Relaxed structures from a DFT study of an O vacancy holding one H in amorphous In-Zn oxide (In:Zn = 1:2)

They can include metastable forms and reference structures, such as a clean host or a free molecule. Learned potentials proposed many of the starting structures, and made any amorphous part.

A periodic cell (HIn24O83Zn48, charge +1), relaxed in HSE06:
156
Lattice="12.459 0 0 0 12.459 0 0 0 12.459" pbc="T T T"
Zn 1.68 4.003 0.199
In 12.37 6.803 0.183
Zn 1.717 10.88 0.238
O 8.008 11.731 0.272
Zn 11.991 1.927 0.404
Zn 8.33 2.349 0.356
In 5.352 3.542 0.41
O 10.216 3.114 0.649
Zn 2.885 1.545 0.739
Zn 4.778 9.458 0.693
Zn 7.91 9.758 0.877
O 7.349 3.902 1.039
In 9.276 5.012 1.142
Zn 11.662 9.57 1.078
O 5.242 11.353 1.144
In 9.947 12.222 1.093
O 8.352 6.91 1.187
O 0.099 11.239 1.24
O 1.321 2.49 1.422
O 11.279 5.607 1.417
O 2.948 9.868 1.398
Zn 6.717 0.199 1.511
In 6.229 6.824 1.5
O 9.767 10.132 1.518
O 0.343 8.107 1.85
O 6.385 8.886 1.761
O 3.922 6.996 1.877
O 11.406 1.008 2.029
O 8.625 1.258 2.029
Zn 2.309 8.217 2.244
O 3.593 1.036 2.514
O 4.898 3.713 2.454
In 3.732 11.431 2.658
In 10.32 2.658 2.792
Zn 3.702 5.248 2.786
Zn 6.923 4.126 2.979
O 1.757 4.954 3.02
Zn 12.247 5.229 2.973
In 0.123 12.024 3.129
O 9.065 4.436 3.198
In 1.472 2.841 3.431
O 6.805 6.095 3.376
Zn 9.359 10.02 3.397
O 6.416 0.459 3.483
Zn 11.678 8.224 3.571
Zn 6.292 9.243 3.623
Zn 8.711 6.519 3.723
O 10.03 11.835 3.785
In 4.899 2.051 3.897
O 11.939 3.501 3.892
O 2.059 11.406 3.994
O 9.68 8.173 4.091
O 12.037 10.108 4.095
In 8.405 0.585 4.204
O 2.209 8.217 4.228
O 4.741 10.411 4.156
O 12.245 6.581 4.423
O 0.632 1.112 4.497
O 7.684 10.239 4.497
Zn 1.877 6.277 4.555
O 6.584 3.255 4.722
O 3.856 5.623 4.72
O 9.708 2.143 4.817
O 2.982 2.678 4.843
Zn 5.648 6.206 4.938
Zn 3.874 8.774 4.926
Zn 1.31 9.845 4.965
O 5.701 8.125 5.117
Zn 2.496 0.519 5.184
Zn 8.615 3.746 5.201
Zn 10.994 11.2 5.36
In 6.027 11.612 5.37
O 4.628 0.734 5.609
O 9.101 5.719 5.583
Zn 8.671 9.042 5.741
In 11.667 2.092 5.757
Zn 3.346 4.275 5.985
In 11.132 5.942 5.98
O 7.767 0.089 6.148
O 1.727 5.633 6.488
Zn 6.121 3.861 6.552
O 10.057 10.062 6.633
O 11.43 0.084 6.684
O 11.31 4.042 6.773
O 6.106 5.837 6.834
O 0.92 9.461 6.828
O 3.543 8.587 6.933
O 8.024 3.42 7.148
O 2.555 12.268 7.069
In 5.676 8.408 7.183
O 5.419 10.602 7.177
O 0.685 2.227 7.348
In 8.05 6.105 7.332
In 1.685 7.571 7.325
O 7.842 8.177 7.254
O 4.418 3.431 7.38
Zn 0.821 4.183 7.375
Zn 7.717 1.499 7.466
O 11.661 7.205 7.53
Zn 11.574 9.214 7.521
Zn 3.323 10.509 7.482
Zn 0.712 0.182 7.585
In 4.144 1.343 7.563
In 9.759 11.651 7.993
Zn 9.865 3.494 8.078
O 6.093 1.026 8.538
O 9.306 1.096 8.541
Zn 6.311 11.541 8.619
O 9.282 5.312 8.742
H 5.709 3.553 8.921
O 11.238 10.564 9.114
O 8.104 10.843 9.095
O 1.596 4.211 9.2
Zn 10.85 6.509 9.22
O 5.945 8.367 9.231
Zn 8.022 8.868 9.187
O 1.52 7.69 9.339
O 3.257 1.673 9.402
O 3.16 10.582 9.475
O 0.717 0.379 9.573
In 0.477 2.443 9.556
O 10.913 3.057 9.646
O 9.699 8.017 9.756
O 5.711 3.541 9.89
In 3.548 3.69 9.913
Zn 1.742 9.409 9.962
Zn 2.601 12.432 10.083
O 3.719 5.757 10.215
Zn 1.576 5.959 10.201
Zn 4.755 9.62 10.239
In 7.854 4.724 10.33
Zn 9.796 1.579 10.354
Zn 6.443 1.721 10.363
In 5.621 6.593 10.408
Zn 11.174 9.203 10.435
O 5.711 11.316 10.544
Zn 11.986 11.755 10.629
O 12.022 5.972 10.667
O 8.167 2.627 10.85
Zn 7.613 10.996 11.004
Zn 11.132 4.271 11.217
O 0.572 10.173 11.227
O 0.304 3.099 11.547
O 9.43 5.403 11.529
O 7.768 9.055 11.503
O 10.769 0.439 11.647
O 4.524 8.259 11.638
In 9.116 7.514 11.763
Zn 4.82 12.313 11.962
O 2.842 12.411 12.045
O 3.446 3.204 12.063
O 11.021 8.347 12.139
O 5.932 1.521 12.302
O 1.77 5.915 12.303
O 5.427 5.659 12.446
Zn 3.581 6.602 12.367

A periodic cell (HIn24O83Zn48, charge +1), relaxed in r2SCAN:
156
Lattice="12.459 0 0 0 12.459 0 0 0 12.459" pbc="T T T"
Zn 1.653 3.997 0.134
In 5.327 3.613 0.191
In 12.387 6.723 0.237
Zn 8.248 2.26 0.343
O 7.989 11.715 0.337
Zn 12.01 1.877 0.384
Zn 1.656 10.956 0.371
O 10.164 3.1 0.523
Zn 2.901 1.61 0.735
Zn 4.591 9.508 0.746
Zn 7.851 9.73 0.84
O 7.284 3.894 0.95
In 9.169 4.979 0.982
Zn 11.595 9.474 1.028
O 8.354 6.935 1.119
In 9.968 12.156 1.113
O 5.159 11.355 1.189
O 12.394 11.192 1.255
O 1.291 2.525 1.404
O 11.17 5.584 1.407
In 6.204 6.856 1.441
Zn 6.634 0.231 1.504
O 9.723 10.016 1.491
O 2.819 9.92 1.562
O 6.288 8.922 1.706
O 3.888 7.02 1.8
O 0.278 8.063 1.888
O 11.401 1.02 2.013
O 8.634 1.277 2.043
Zn 2.254 8.193 2.276
O 4.878 3.773 2.369
O 3.506 1.105 2.555
In 10.275 2.673 2.722
Zn 3.625 5.279 2.745
In 3.691 11.497 2.737
Zn 6.821 4.147 2.901
O 1.665 5.034 3.024
Zn 12.12 5.264 3.016
O 8.971 4.426 3.079
In 0.074 12.016 3.153
O 6.761 6.113 3.317
In 1.432 2.889 3.414
Zn 9.278 9.984 3.366
O 6.35 0.519 3.47
Zn 8.677 6.514 3.642
Zn 11.631 8.212 3.63
Zn 6.231 9.262 3.601
O 9.987 11.811 3.737
O 11.866 3.502 3.841
In 4.851 2.129 3.898
O 1.998 11.44 4.037
O 9.611 8.159 4.107
O 12.019 10.074 4.143
In 8.356 0.592 4.195
O 4.69 10.406 4.204
O 2.152 8.203 4.261
O 0.598 1.148 4.49
O 12.127 6.558 4.511
O 7.639 10.254 4.499
Zn 1.787 6.273 4.621
O 3.814 5.641 4.681
O 9.623 2.186 4.835
O 2.941 2.759 4.859
O 6.554 3.386 4.85
Zn 5.625 6.174 4.911
Zn 3.833 8.718 4.946
Zn 8.537 3.795 5.008
Zn 1.314 9.862 4.991
O 5.672 8.111 5.095
Zn 2.438 0.576 5.202
Zn 10.92 11.171 5.335
In 5.963 11.641 5.406
O 8.958 5.658 5.508
O 4.564 0.784 5.602
In 11.615 2.076 5.747
Zn 8.609 9.025 5.749
Zn 3.341 4.339 6.019
In 10.969 5.972 6.113
O 7.679 0.196 6.157
O 1.763 5.659 6.557
O 10.045 10.009 6.636
O 11.406 0.03 6.662
O 11.355 4.009 6.7
Zn 6.056 3.84 6.77
O 5.978 5.845 6.846
O 1.049 9.592 6.902
O 3.517 8.516 6.995
O 2.515 12.257 7.057
In 5.641 8.416 7.189
O 5.398 10.591 7.201
O 0.68 2.186 7.346
Zn 0.863 4.135 7.32
In 7.949 6.045 7.325
O 7.788 8.166 7.275
O 4.294 3.444 7.491
O 11.881 7.319 7.486
In 1.653 7.598 7.476
Zn 11.667 9.329 7.504
Zn 3.094 10.434 7.518
Zn 0.676 0.138 7.577
In 4.061 1.305 7.587
Zn 7.713 1.522 7.58
O 7.884 3.567 7.774
In 9.799 11.568 8.049
Zn 9.962 3.609 8.068
O 9.763 5.621 8.226
O 9.343 1.03 8.504
O 6.02 1.051 8.563
Zn 6.269 11.57 8.616
Zn 11.286 6.494 9.147
O 8.072 10.861 9.104
O 1.593 4.21 9.176
H 9.3 6.97 9.169
Zn 7.899 8.916 9.231
O 11.245 10.373 9.189
O 5.9 8.313 9.295
O 3.156 1.639 9.432
O 3.22 10.589 9.476
O 0.652 0.311 9.559
In 0.517 2.405 9.552
O 10.878 3.019 9.629
O 1.237 7.825 9.575
O 9.543 7.816 9.603
In 3.645 3.681 9.755
O 3.671 5.823 10.039
In 7.738 4.286 10.061
In 5.691 6.3 10.068
Zn 2.532 12.352 10.103
Zn 1.583 5.907 10.21
Zn 4.883 9.692 10.222
Zn 9.837 1.462 10.327
Zn 12.001 8.935 10.32
Zn 6.281 1.633 10.432
O 5.696 3.563 10.442
Zn 2.304 9.191 10.513
O 5.769 11.388 10.592
Zn 11.984 11.629 10.641
O 12.007 5.835 10.728
O 8.143 2.334 10.842
Zn 7.692 11.089 11.02
Zn 11.012 4.167 11.241
O 9.216 5.325 11.296
O 0.778 10.178 11.263
O 7.823 9.076 11.426
O 0.266 3.06 11.528
O 10.786 0.347 11.642
O 3.902 8.615 11.596
In 9.168 7.503 11.7
O 3.371 3.226 12.014
O 11.127 8.287 11.951
Zn 4.738 12.294 11.992
O 2.776 12.432 12.086
O 5.459 5.892 12.225
Zn 3.601 6.704 12.247
O 1.807 5.92 12.266
O 5.877 1.449 12.421

A periodic cell (HIn24O83Zn48, charge +1), relaxed in HSE06:
156
Lattice="12.459 0 0 0 12.459 0 0 0 12.459" pbc="T T T"
Zn 1.668 3.986 0.125
In 5.337 3.632 0.182
In 12.383 6.741 0.198
Zn 1.698 10.982 0.335
O 7.992 11.737 0.339
Zn 12.018 1.882 0.425
Zn 8.261 2.334 0.356
O 10.185 3.14 0.585
Zn 2.916 1.616 0.743
Zn 4.591 9.52 0.74
O 7.302 3.975 0.937
Zn 7.81 9.788 0.868
Zn 11.64 9.535 0.976
In 9.209 5.029 1.101
In 9.952 12.18 1.114
O 8.363 6.978 1.206
O 12.45 11.243 1.232
O 5.166 11.373 1.172
O 1.302 2.517 1.424
O 11.211 5.627 1.421
Zn 6.638 0.257 1.493
In 6.217 6.855 1.45
O 9.74 10.036 1.454
O 2.833 9.947 1.555
O 6.265 8.916 1.705
O 3.879 7.027 1.816
O 0.289 8.096 1.831
O 11.38 1.022 2.035
O 8.632 1.301 2.03
O 4.877 3.768 2.322
Zn 2.258 8.22 2.263
O 3.535 1.09 2.554
Zn 3.654 5.269 2.738
In 3.704 11.496 2.73
In 10.278 2.682 2.764
Zn 6.83 4.154 2.908
O 1.709 4.995 3.031
Zn 12.206 5.255 2.971
In 0.091 12.021 3.137
O 8.971 4.421 3.152
O 6.753 6.132 3.334
Zn 9.296 9.965 3.338
In 1.427 2.874 3.427
O 6.367 0.503 3.464
Zn 11.635 8.236 3.563
Zn 6.205 9.229 3.605
Zn 8.67 6.512 3.69
O 9.964 11.793 3.716
In 4.861 2.119 3.881
O 11.88 3.532 3.878
O 2.004 11.439 4.035
O 9.641 8.156 4.098
O 12.002 10.11 4.094
In 8.368 0.584 4.158
O 2.171 8.222 4.24
O 4.693 10.416 4.2
O 12.208 6.597 4.432
O 0.58 1.144 4.486
O 7.631 10.207 4.452
Zn 1.842 6.291 4.601
O 6.473 3.36 4.743
O 3.81 5.618 4.695
O 9.664 2.144 4.808
O 2.938 2.717 4.85
Zn 5.611 6.177 4.925
Zn 3.819 8.762 4.97
Zn 1.272 9.849 4.973
O 5.639 8.109 5.126
Zn 2.448 0.569 5.194
Zn 8.507 3.72 5.167
Zn 10.907 11.182 5.326
In 5.983 11.631 5.369
O 4.596 0.771 5.603
O 9.057 5.691 5.553
Zn 8.594 9.039 5.733
In 11.617 2.076 5.757
Zn 3.325 4.301 6.001
In 11.088 5.914 5.956
O 7.718 0.102 6.097
O 1.705 5.683 6.559
O 10.009 10.034 6.622
O 11.41 0.029 6.669
Zn 6.062 3.82 6.701
O 11.299 4.036 6.779
O 6.035 5.816 6.837
O 0.868 9.424 6.816
O 3.497 8.571 7.009
O 2.526 12.255 7.052
O 8 3.395 7.154
In 5.636 8.418 7.197
O 5.42 10.607 7.2
O 0.642 2.203 7.343
In 7.99 6.069 7.288
O 7.782 8.161 7.262
Zn 0.823 4.159 7.371
Zn 7.739 1.454 7.47
O 4.309 3.439 7.459
O 11.647 7.157 7.544
In 1.63 7.604 7.465
Zn 11.527 9.18 7.487
Zn 3.283 10.509 7.532
Zn 0.689 0.155 7.58
In 4.112 1.315 7.566
Zn 9.852 3.458 8.063
In 9.831 11.566 8.058
O 9.34 1.025 8.515
O 6.08 1.07 8.535
Zn 6.315 11.589 8.623
O 9.282 5.312 8.7
O 8.104 10.848 9.102
O 1.598 4.166 9.194
Zn 11.008 6.315 9.173
Zn 7.882 8.909 9.238
O 11.23 10.331 9.176
O 5.888 8.305 9.282
O 3.249 1.624 9.409
H 9.026 6.843 9.445
O 1.242 7.827 9.534
O 3.244 10.608 9.481
O 0.658 0.333 9.565
In 0.467 2.411 9.563
O 10.88 3.032 9.644
O 9.417 7.708 9.669
In 3.654 3.668 9.762
O 3.658 5.804 10.011
In 5.657 6.285 10.088
Zn 2.549 12.381 10.097
Zn 1.562 5.899 10.191
Zn 4.899 9.688 10.24
Zn 9.827 1.491 10.343
In 7.836 4.53 10.304
Zn 12.055 8.911 10.276
Zn 6.356 1.767 10.371
O 5.703 3.634 10.442
Zn 2.316 9.199 10.472
O 5.793 11.377 10.576
Zn 11.981 11.618 10.623
O 12.005 5.836 10.694
O 8.194 2.499 10.832
Zn 7.704 11.086 11.022
O 0.794 10.184 11.245
Zn 11.038 4.166 11.297
O 0.269 3.041 11.546
O 9.323 5.443 11.489
O 7.808 9.1 11.467
O 10.758 0.329 11.631
O 3.891 8.621 11.591
In 9.19 7.605 11.825
O 11.159 8.316 11.921
O 3.382 3.222 12.012
Zn 4.797 12.333 11.968
O 2.825 12.455 12.069
O 1.79 5.922 12.253
O 5.431 5.911 12.257
Zn 3.582 6.719 12.279
O 5.941 1.49 12.381

A periodic cell (HIn24O83Zn48, charge +1), relaxed in r2SCAN:
156
Lattice="12.459 0 0 0 12.459 0 0 0 12.459" pbc="T T T"
In 5.293 3.647 0.139
Zn 1.665 3.934 0.107
Zn 3.37 6.702 0.195
Zn 8.281 2.266 0.341
In 12.344 6.721 0.255
Zn 1.697 10.95 0.285
O 7.98 11.834 0.257
Zn 12.238 1.604 0.366
O 10.136 3.215 0.466
O 7.347 4.058 0.454
Zn 3.01 1.611 0.696
Zn 4.6 9.488 0.651
Zn 7.618 9.989 0.933
In 9.21 5.111 1.038
Zn 11.713 9.556 1.005
O 5.215 11.331 1.071
In 9.968 12.168 1.064
O 0.03 11.268 1.247
Zn 6.603 0.323 1.427
O 1.393 2.472 1.422
O 8.39 7.046 1.41
O 9.692 10.035 1.353
O 11.21 5.569 1.49
In 6.227 6.871 1.481
O 2.868 9.918 1.494
O 6.196 8.927 1.738
O 0.333 8.087 1.899
O 11.409 1.04 1.979
O 8.665 1.31 1.982
O 3.89 7.062 1.993
O 4.996 3.844 2.27
Zn 2.242 8.301 2.387
O 3.688 1.094 2.469
In 10.303 2.707 2.661
In 3.775 11.484 2.684
Zn 3.704 5.243 2.85
Zn 6.826 4.196 2.966
O 8.81 4.266 2.972
O 1.746 5.006 3.052
Zn 12.208 5.275 3.051
Zn 9.293 9.947 3.236
In 0.118 12.054 3.154
O 6.413 0.471 3.402
In 1.45 2.887 3.427
O 6.725 6.152 3.371
Zn 8.648 6.648 3.607
Zn 11.715 8.249 3.646
Zn 6.203 9.175 3.634
O 10.015 11.764 3.62
O 11.881 3.516 3.848
In 4.926 2.098 3.888
O 2.078 11.498 3.984
In 8.409 0.564 4.107
O 9.708 8.227 4.094
O 12.108 10.119 4.141
O 4.699 10.382 4.193
O 2.171 8.244 4.345
O 7.656 10.2 4.396
O 0.614 1.169 4.488
O 12.219 6.574 4.473
O 9.678 2.141 4.721
Zn 1.83 6.287 4.669
O 2.997 2.696 4.829
O 6.427 3.379 4.756
O 3.855 5.618 4.757
Zn 5.66 6.155 5.02
Zn 3.852 8.729 5.045
Zn 1.383 9.963 5.03
Zn 8.564 3.752 5.081
Zn 2.501 0.608 5.181
O 5.675 8.096 5.16
O 9.046 5.688 5.342
Zn 10.907 11.171 5.265
In 6.034 11.571 5.362
O 4.685 0.741 5.571
In 11.594 2.151 5.723
Zn 8.679 9.071 5.679
Zn 3.305 4.282 6.041
O 7.813 0.043 6.078
In 11.044 6.093 6.099
O 11.439 0.056 6.575
O 1.787 5.6 6.57
O 10.067 10.059 6.624
Zn 6.114 3.874 6.734
O 11.226 4.095 6.816
O 6.166 5.874 6.923
O 1.188 9.795 6.945
O 8.041 3.388 6.992
O 2.598 12.337 7.046
O 3.564 8.494 7.084
O 12.075 7.511 7.23
O 7.857 8.227 7.228
In 5.717 8.386 7.242
O 5.477 10.575 7.203
O 0.625 2.215 7.295
In 8.181 6.078 7.263
Zn 7.77 1.494 7.351
Zn 0.739 4.199 7.358
Zn 11.757 9.394 7.449
Zn 0.723 0.142 7.482
In 4.207 1.287 7.544
O 4.353 3.434 7.462
In 1.676 7.611 7.49
Zn 3.064 10.459 7.527
H 9.972 6.572 7.659
In 9.904 11.706 7.965
Zn 9.783 3.422 8.116
O 9.412 1.181 8.417
O 6.176 1.076 8.462
Zn 6.443 11.595 8.52
Zn 8.566 8.995 8.872
O 8.777 5.003 8.994
O 11.283 10.46 9.097
O 8.221 10.891 9.07
O 1.529 4.118 9.187
O 5.903 8.34 9.327
O 0.722 0.304 9.484
O 3.486 1.59 9.469
In 0.407 2.368 9.482
O 3.191 10.587 9.5
O 1.15 7.788 9.589
O 10.858 3.033 9.711
In 3.659 3.698 9.651
O 3.451 5.792 9.76
Zn 10.241 6.112 9.77
O 9.846 8.019 9.838
Zn 1.372 5.859 10.139
Zn 4.904 9.845 10.088
Zn 2.583 12.421 10.058
Zn 11.754 8.776 10.187
Zn 9.845 1.424 10.328
Zn 6.274 1.705 10.328
O 5.76 3.739 10.378
In 4.998 6.88 10.385
Zn 2.199 9.178 10.443
O 5.821 11.483 10.482
Zn 12.053 11.569 10.562
In 7.761 4.324 10.682
O 11.851 5.708 10.805
O 8.147 2.225 10.857
Zn 7.705 11.043 10.963
O 0.712 10.105 11.274
Zn 11.202 3.963 11.437
O 0.388 2.834 11.533
O 9.054 5.802 11.487
O 3.913 8.485 11.507
O 10.858 0.31 11.603
O 7.576 9.164 11.607
O 3.378 3.252 11.931
In 9.132 7.902 11.943
Zn 4.765 12.32 11.898
O 2.802 12.441 12.045
O 11.18 8.322 12.077
O 1.734 5.864 12.23
O 5.299 5.993 12.272
O 5.809 1.51 12.357

A periodic cell (HIn24O83Zn48, charge +1), relaxed in HSE06:
156
Lattice="12.459 0 0 0 12.459 0 0 0 12.459" pbc="T T T"
In 5.301 3.645 0.132
Zn 1.67 3.915 0.1
Zn 3.371 6.688 0.187
Zn 8.258 2.286 0.342
In 12.333 6.72 0.268
Zn 1.721 10.959 0.293
O 7.97 11.804 0.257
Zn 12.242 1.588 0.374
O 7.34 4.078 0.435
O 10.123 3.217 0.481
Zn 3.029 1.607 0.711
Zn 4.604 9.476 0.673
Zn 7.667 9.946 0.936
In 9.205 5.102 1.044
Zn 11.723 9.576 0.993
In 9.941 12.185 1.04
O 5.206 11.325 1.088
O 0.065 11.281 1.257
Zn 6.606 0.297 1.441
O 1.397 2.447 1.426
O 8.392 7.032 1.385
O 9.717 10.076 1.379
O 11.202 5.57 1.49
In 6.239 6.871 1.467
O 2.876 9.917 1.507
O 6.21 8.914 1.742
O 0.325 8.092 1.893
O 11.381 1.024 1.973
O 8.65 1.297 1.97
O 3.879 7.054 1.981
O 4.995 3.841 2.253
Zn 2.238 8.296 2.385
O 3.712 1.078 2.478
In 10.287 2.691 2.656
In 3.769 11.477 2.693
Zn 3.7 5.239 2.848
Zn 6.81 4.202 2.976
O 8.799 4.245 2.96
O 1.738 4.984 3.062
Zn 12.201 5.259 3.053
In 0.097 12.054 3.155
Zn 9.321 9.977 3.263
O 6.425 0.476 3.418
In 1.436 2.876 3.422
O 6.721 6.162 3.354
Zn 8.643 6.654 3.605
Zn 11.708 8.243 3.64
Zn 6.197 9.189 3.639
O 10.018 11.788 3.667
O 11.871 3.493 3.826
In 4.926 2.086 3.893
O 2.066 11.505 3.976
In 8.409 0.57 4.113
O 9.7 8.235 4.094
O 12.084 10.129 4.139
O 4.696 10.393 4.2
O 2.172 8.239 4.343
O 7.655 10.207 4.391
O 0.594 1.164 4.483
O 12.205 6.566 4.47
O 9.68 2.143 4.715
O 6.414 3.368 4.75
O 3.858 5.61 4.749
Zn 1.827 6.276 4.666
O 2.987 2.685 4.807
Zn 5.654 6.169 5.016
Zn 1.366 9.955 5
Zn 8.562 3.751 5.08
Zn 3.848 8.736 5.054
Zn 2.5 0.607 5.174
O 5.67 8.104 5.17
O 9.045 5.686 5.333
Zn 10.907 11.182 5.297
In 6.034 11.584 5.358
O 4.681 0.741 5.575
In 11.589 2.154 5.712
Zn 8.671 9.089 5.681
Zn 3.313 4.272 6.027
O 7.799 0.053 6.061
In 11.034 6.099 6.091
O 11.441 0.066 6.595
O 1.799 5.605 6.573
Zn 6.126 3.867 6.733
O 10.062 10.059 6.652
O 11.224 4.114 6.802
O 6.184 5.85 6.899
O 1.174 9.774 6.918
O 8.053 3.37 6.99
O 3.555 8.518 7.084
O 2.593 12.361 7.051
In 8.174 6.091 7.244
O 12.08 7.486 7.232
O 7.843 8.229 7.224
In 5.714 8.435 7.236
O 5.523 10.589 7.197
O 0.587 2.24 7.299
Zn 7.798 1.477 7.358
Zn 0.73 4.22 7.366
Zn 11.757 9.371 7.445
Zn 0.724 0.197 7.496
In 4.228 1.283 7.543
O 4.355 3.422 7.454
In 1.676 7.612 7.478
Zn 2.991 10.467 7.541
H 9.947 6.614 7.622
In 9.943 11.698 7.999
Zn 9.779 3.453 8.107
O 9.425 1.151 8.434
O 6.189 1.073 8.459
Zn 6.484 11.598 8.523
Zn 8.625 8.996 8.828
O 8.758 5.029 8.982
O 11.311 10.451 9.103
O 8.253 10.878 9.08
O 1.531 4.109 9.193
O 5.848 8.328 9.308
O 0.721 0.346 9.502
O 3.532 1.593 9.467
In 0.378 2.396 9.491
O 3.161 10.6 9.499
In 3.664 3.691 9.648
O 1.17 7.785 9.57
O 10.844 3.058 9.71
O 3.458 5.766 9.797
Zn 10.25 6.1 9.76
O 9.867 8.006 9.826
Zn 4.87 9.847 10.063
Zn 2.587 12.453 10.066
Zn 1.375 5.857 10.156
Zn 11.767 8.769 10.202
Zn 9.84 1.442 10.333
Zn 6.274 1.726 10.319
O 5.766 3.751 10.379
In 4.976 6.892 10.389
Zn 2.191 9.179 10.449
O 5.82 11.456 10.475
Zn 12.072 11.573 10.565
In 7.762 4.329 10.672
O 11.854 5.715 10.816
O 8.146 2.248 10.852
Zn 7.688 10.99 10.968
O 0.711 10.101 11.295
O 0.368 2.838 11.541
Zn 11.193 3.972 11.454
O 9.073 5.771 11.484
O 3.906 8.491 11.508
O 10.852 0.306 11.601
O 7.604 9.121 11.618
O 3.391 3.251 11.94
In 9.146 7.857 11.914
Zn 4.796 12.31 11.908
O 2.828 12.443 12.044
O 11.172 8.314 12.085
O 1.718 5.86 12.251
O 5.311 6.016 12.262
O 5.825 1.513 12.358
